Relaxed point defects in HgAlInTe4 (I-4)

Each is one defect in a periodic cell, named by the atoms that it adds and removes. Nearby atoms may have rearranged, and its site needn't be the most stable one. Unless it was free, the lattice is the bulk crystal's, which may come from another functional.

One interstitial H atom (Al8HHg8In8Te32, charge +1), loosely relaxed in HSE06:
57
Lattice="-12.4825 0 0 0 -12.4825 0 -6.2412 -6.2412 12.3593" pbc="T T T"
Al -9.368 -9.353 0.02
Te -10.746 -10.96 1.613
Te -4.458 -10.973 1.602
Te -8.036 -7.742 1.61
Te -1.826 -7.714 1.585
Te -10.693 -4.744 1.58
Te -4.46 -4.72 1.602
Te -8.059 -1.492 1.597
Te -1.83 -1.463 1.571
In -12.611 -3.215 2.9
In -12.53 -9.317 3.049
In -6.248 -3.092 3.032
In -6.25 -9.365 3.054
H -10.564 -12.871 3.638
Te -4.685 -13.78 4.531
Te -14.133 -11.106 4.525
Te -4.659 -7.568 4.527
Te -10.924 -7.532 4.517
Te -7.813 -4.947 4.488
Te -7.852 -11.133 4.554
Te -14.119 -4.897 4.552
Te -11.095 -14.023 4.76
Hg -3.148 -15.549 6.127
Hg -9.351 -9.284 6.1
Al -6.239 -12.438 6.172
Hg -3.129 -9.299 6.169
Al -6.226 -6.25 6.166
Al -12.49 -6.212 6.161
Al -12.615 -12.338 6.25
Hg -9.007 -3.331 6.382
Te -13.835 -14.062 7.804
Te -11.154 -10.798 7.769
Te -4.916 -10.841 7.788
Te -13.801 -7.812 7.801
Te -7.578 -7.829 7.793
Te -11.143 -4.584 7.76
Te -4.923 -4.61 7.759
Te -7.518 -14.01 7.872
In -15.63 -6.217 9.234
In -15.641 -12.464 9.269
In -9.427 -12.444 9.259
In -9.384 -6.231 9.253
Te -14.051 -16.907 10.721
Te -7.81 -16.897 10.711
Te -17.206 -14.279 10.741
Te -10.99 -14.261 10.715
Te -14.038 -10.668 10.719
Te -7.812 -10.654 10.71
Te -17.214 -8.019 10.705
Te -10.996 -8.01 10.712
Hg -12.507 -18.686 12.303
Hg -12.506 -12.461 12.306
Hg -6.282 -12.47 12.269
Al -15.621 -9.338 12.343
Al -9.406 -9.338 12.341
Hg -6.262 -6.216 12.256
Al -9.394 -15.581 12.354

One interstitial H atom (Al8HHg8In8Te32, atomic moments summing to 0.6 μB), loosely relaxed in HSE06:
57
Lattice="-12.4825 0 0 0 -12.4825 0 -6.2412 -6.2412 12.3593" pbc="T T T"
Al -3.102 -9.358 0.013
Al -9.319 -3.164 0.005
Te -10.935 -10.788 1.242
Te -4.427 -10.993 1.609
Te -7.989 -7.768 1.567
Te -1.805 -7.746 1.593
Te -10.683 -4.767 1.589
Te -4.456 -4.758 1.628
Te -1.803 -1.574 1.598
Te -8.016 -1.535 1.599
H -9.851 -11.478 2.29
In -6.211 -9.37 3.054
In -12.461 -3.162 3.062
In -6.237 -3.14 3.124
In -12.55 -9.307 3.357
Te -10.94 -13.806 4.545
Te -4.629 -13.77 4.533
Te -7.876 -4.943 4.548
Te -14.259 -11.319 4.621
Te -7.825 -11.112 4.557
Te -4.661 -7.566 4.553
Te -10.76 -7.362 4.612
Te -14.047 -4.908 4.576
Hg -3.11 -15.568 6.126
Hg -3.136 -9.375 6.147
Hg -9.383 -9.293 6.135
Hg -9.376 -3.118 6.123
Al -12.554 -12.521 6.198
Al -6.233 -12.478 6.17
Al -6.262 -6.253 6.181
Al -12.42 -6.177 6.226
Te -11.155 -10.886 7.736
Te -13.805 -14.146 7.85
Te -7.557 -14.108 7.761
Te -4.955 -10.861 7.808
Te -13.771 -7.861 7.756
Te -7.547 -7.863 7.825
Te -4.907 -4.628 7.757
Te -11.15 -4.55 7.857
In -15.603 -12.465 9.204
In -9.358 -12.486 9.2
In -15.567 -6.23 9.174
In -9.368 -6.236 9.219
Te -13.914 -16.97 10.644
Te -17.086 -8.125 10.625
Te -7.764 -16.958 10.73
Te -17.161 -14.261 10.698
Te -10.92 -14.287 10.697
Te -13.993 -10.709 10.705
Te -7.787 -10.706 10.708
Te -10.937 -8.042 10.712
Hg -6.42 -6.591 12.045
Al -15.447 -15.553 12.208
Hg -12.423 -12.484 12.284
Hg -6.272 -12.516 12.317
Al -9.391 -9.421 12.348
Hg -12.461 -6.277 12.332

One interstitial H atom (Al8HHg8In8Te32, charge -1), loosely relaxed in HSE06:
57
Lattice="-12.4825 0 0 0 -12.4825 0 -6.2412 -6.2412 12.3593" pbc="T T T"
Al -9.314 -9.39 0.03
Al -3.135 -9.349 0.019
Al -9.39 -3.113 0.015
Al -2.656 -3.4 0.442
H -1.589 -4.276 1.404
Te -10.675 -10.955 1.648
Te -4.483 -10.954 1.608
Te -8.034 -7.739 1.614
Te -1.761 -7.717 1.556
Te -10.72 -4.748 1.578
Te -8.051 -1.489 1.593
Te -4.54 -4.786 1.744
Te -1.803 -1.222 1.69
In -12.722 -3.219 2.849
In -6.261 -9.362 3.081
In -12.506 -9.336 3.058
In -6.324 -3.122 3.087
Te -11.001 -13.925 4.504
Te -4.705 -13.817 4.561
Te -7.852 -11.151 4.567
Te -14.074 -11.118 4.579
Te -4.676 -7.585 4.587
Te -10.932 -7.55 4.57
Te -14.13 -4.947 4.608
Te -7.87 -4.91 4.608
Hg -9.459 -15.582 6.149
Hg -3.135 -15.583 6.15
Al -12.461 -12.515 6.143
Hg -9.381 -9.34 6.148
Al -6.272 -12.489 6.202
Hg -15.601 -9.346 6.188
Al -12.505 -6.236 6.229
Al -6.261 -6.244 6.206
Te -13.8 -14.097 7.786
Te -7.606 -14.11 7.793
Te -11.166 -10.891 7.768
Te -4.913 -10.899 7.807
Te -7.573 -7.869 7.808
Te -4.918 -4.639 7.807
Te -13.802 -7.866 7.853
Te -11.144 -4.69 7.855
In -15.59 -12.505 9.247
In -9.381 -12.482 9.248
In -9.401 -6.346 9.343
In -15.602 -6.235 9.266
Te -7.729 -10.702 10.641
Te -7.823 -16.903 10.703
Te -17.126 -14.358 10.701
Te -14.05 -10.668 10.723
Te -13.979 -16.985 10.773
Te -10.972 -14.24 10.76
Te -17.215 -8 10.751
Te -10.7 -8.211 10.95
Hg -6.194 -12.502 12.168
Hg -12.385 -6.402 12.227
Hg -6.232 -18.629 12.305
Hg -12.491 -12.413 12.337
